Relaxed point defects in Tm3Mg3ZnGa2 (P-62m)

Each is one defect in a periodic cell, named by the atoms that it adds and removes. Nearby atoms may have rearranged, and its site needn't be the most stable one. Unless it was free, the lattice is the bulk crystal's, which may come from another functional.

One interstitial H atom (Ga8HMg12Tm12Zn4), relaxed in r2SCAN with the lattice free:
37
Lattice="-7.2092 -0.0005 4.3091 0.0007 12.4926 -0.0003 -14.4197 -24.986 0.0005" pbc="T T T"
Tm -12.331 -16.092 0.007
Zn -14.375 -12.495 0.01
Tm -11.33 -12.513 0.001
Tm -8.723 -9.828 0.002
Tm -5.146 -8.866 0.006
Zn -10.8 -6.266 0.007
Tm -7.742 -6.245 0.004
Tm -5.123 -3.6 0.006
Tm -8.727 -2.656 0.005
Zn -7.222 0 0.01
Tm -4.153 -0.048 0.006
Tm -1.471 2.663 0.005
Zn -3.59 6.26 0.008
Tm -0.532 6.253 0.007
Tm -1.516 9.83 0.009
H -10.802 -10.416 0.47
Mg -17.134 -20.264 2.147
Mg -16.162 -12.497 2.142
Mg -6.313 1.518 2.145
Ga -3.585 2.08 2.071
Mg -17.132 -17.224 2.166
Ga -14.404 -16.658 2.16
Ga -18.008 -14.585 2.161
Mg -13.532 -14.018 2.161
Mg -13.546 -10.975 2.187
Ga -14.401 -8.324 2.155
Mg -9.914 -7.75 2.185
Mg -12.554 -6.245 2.157
Mg -9.923 -4.725 2.157
Ga -7.196 -4.165 2.16
Ga -10.799 -2.089 2.155
Mg -6.317 -1.528 2.161
Mg -8.936 -0.021 2.191
Ga -7.192 4.166 2.155
Mg -5.346 6.25 2.162
Ga -10.797 -10.413 2.298
Tm -19.549 -8.899 4.308
